Relaxed point defects in Y2Ge5 (Pmmn)

Each is one defect in a periodic cell, named by the atoms that it adds and removes. Nearby atoms may have rearranged, and its site needn't be the most stable one. Unless it was free, the lattice is the bulk crystal's, which may come from another functional.

Cd in place of one Y atom (CdGe60Y23), relaxed in r2SCAN:
84
Lattice="3.8967 -8.0215 0 7.7935 8.0215 0 15.5869 20.0538 18.8324" pbc="T T T"
Ge 4.855 -0.982 0.12
Ge 8.84 -0.997 0.124
Ge 4.813 3.009 0.123
Ge 8.81 3.002 0.114
Cd 8.784 9.025 1.79
Y 4.862 -2.992 2.381
Y 4.862 1.011 2.402
Y 8.781 1.003 2.398
Y 4.873 5.017 2.383
Y 8.778 5.009 2.383
Ge 6.822 -1.008 3.336
Ge 6.821 3.021 3.337
Ge 10.771 2.968 3.373
Ge 6.873 7.071 3.373
Ge 10.662 7.066 3.371
Ge 10.661 10.985 3.372
Ge 8.778 -1 4.923
Ge 8.779 3.004 4.917
Ge 12.655 7.028 4.914
Ge 12.655 11.032 4.922
Ge 12.663 3.025 5.001
Ge 8.769 7.007 5.002
Y 10.716 1.002 5.927
Y 6.824 5.011 5.928
Y 10.716 5.016 5.936
Y 14.608 5.02 5.929
Y 10.718 9.028 5.925
Y 14.614 9.026 5.908
Ge 10.731 3.007 8.18
Ge 8.769 5.025 8.225
Ge 12.664 5.008 8.226
Ge 10.706 7.024 8.18
Ge 14.62 7.028 8.174
Ge 8.769 9.03 8.223
Ge 12.672 9.033 8.215
Ge 16.554 9.03 8.217
Ge 10.712 11.033 8.179
Ge 14.616 11.024 8.175
Ge 12.665 13.042 8.211
Ge 14.621 15.038 8.18
Ge 14.615 7.015 10.635
Ge 10.719 11.028 10.641
Ge 14.622 11.036 10.638
Ge 18.51 11.027 10.64
Ge 14.616 15.035 10.641
Ge 18.52 15.038 10.64
Ge 12.667 5.017 10.686
Ge 12.662 9.022 10.677
Ge 16.565 9.027 10.678
Ge 12.666 13.037 10.673
Ge 16.557 13.034 10.684
Ge 16.558 17.05 10.682
Y 12.67 11.033 12.929
Y 16.566 11.033 12.936
Y 12.667 15.042 12.932
Y 16.563 15.039 12.932
Y 20.466 15.043 12.934
Y 16.563 19.051 12.934
Ge 14.621 9.031 13.915
Ge 14.616 13.035 13.909
Ge 18.508 13.036 13.912
Ge 14.612 17.041 13.915
Ge 18.515 17.046 13.905
Ge 18.52 21.055 13.91
Ge 16.564 9.024 15.51
Ge 16.555 13.036 15.505
Ge 20.463 13.034 15.481
Ge 16.562 17.039 15.489
Ge 20.466 17.056 15.491
Ge 20.472 21.054 15.504
Y 18.518 11.025 16.44
Y 18.515 15.046 16.445
Y 22.407 15.045 16.438
Y 18.512 19.045 16.449
Y 22.408 19.045 16.515
Y 22.412 23.067 16.517
Ge 18.764 21.051 18.62
Ge 26.067 21.063 18.624
Ge 20.477 15.207 18.756
Ge 18.506 17.039 18.795
Ge 22.43 16.965 18.795
Ge 16.547 18.891 18.76
Ge 22.401 21.052 18.814
Ge 22.391 25.143 18.795

Cd in place of one Ge atom (CdGe59Y24), relaxed in r2SCAN:
84
Lattice="3.8967 -8.0215 0 7.7935 8.0215 0 15.5869 20.0538 18.8324" pbc="T T T"
Cd 4.872 -5.016 0.062
Ge 1.014 -1.023 0.067
Ge 4.831 -0.981 0.072
Ge 8.768 -1.006 0.082
Ge 4.906 3.035 0.073
Ge 8.742 2.981 0.073
Y 4.881 -2.91 2.423
Y 4.871 1.005 2.367
Y 8.771 1 2.375
Y 4.866 5.013 2.376
Y 8.767 5.008 2.365
Y 8.755 8.923 2.425
Ge 6.818 3.005 3.335
Ge 10.759 3.01 3.277
Ge 10.671 11.024 3.272
Ge 6.829 -0.984 3.359
Ge 6.808 6.994 3.359
Ge 10.714 7.016 3.381
Ge 8.787 3.009 4.885
Ge 12.664 3.005 4.91
Ge 12.642 11.023 4.885
Ge 8.766 -1.005 4.954
Ge 8.758 7.006 4.957
Ge 12.671 7.026 4.954
Y 10.714 1.004 5.908
Y 6.816 4.999 5.903
Y 10.717 5.004 5.912
Y 14.613 5.004 5.907
Y 10.713 9.024 5.913
Y 14.613 9.031 5.904
Ge 10.724 3.005 8.168
Ge 8.765 5.016 8.203
Ge 12.664 5.013 8.204
Ge 10.717 7.016 8.171
Ge 14.611 7.022 8.167
Ge 8.764 9.023 8.205
Ge 12.667 9.021 8.203
Ge 16.558 9.025 8.2
Ge 10.713 11.032 8.171
Ge 14.614 11.025 8.163
Ge 12.663 13.035 8.2
Ge 14.619 15.033 8.166
Ge 14.618 7.018 10.629
Ge 10.72 11.027 10.632
Ge 14.613 11.035 10.627
Ge 18.514 11.031 10.629
Ge 14.612 15.043 10.628
Ge 18.513 15.039 10.631
Ge 12.661 5.018 10.665
Ge 12.656 9.026 10.663
Ge 16.566 9.025 10.662
Ge 12.664 13.037 10.663
Ge 16.557 13.035 10.664
Ge 16.554 17.053 10.668
Y 12.665 11.028 12.923
Y 16.561 11.034 12.918
Y 12.666 15.045 12.918
Y 16.562 15.046 12.919
Y 20.461 15.045 12.926
Y 16.567 19.062 12.925
Ge 14.604 9.023 13.929
Ge 14.614 13.036 13.878
Ge 18.523 13.043 13.928
Ge 18.525 17.04 13.93
Ge 14.615 17.054 13.881
Ge 18.498 21.068 13.933
Ge 16.581 9.044 15.48
Ge 16.544 13.021 15.476
Ge 16.543 17.066 15.477
Ge 20.481 21.042 15.478
Ge 20.456 13.079 15.559
Ge 20.464 17.007 15.558
Y 18.405 15.044 16.425
Y 22.513 15.039 16.425
Y 18.512 19.051 16.431
Y 18.515 11.04 16.47
Y 22.402 19.045 16.469
Y 22.408 23.065 16.454
Ge 22.362 25.08 18.748
Ge 18.47 17.123 18.753
Ge 22.495 17.063 18.76
Ge 18.541 20.975 18.754
Ge 22.438 21.045 18.753
Ge 26.208 21.032 18.764
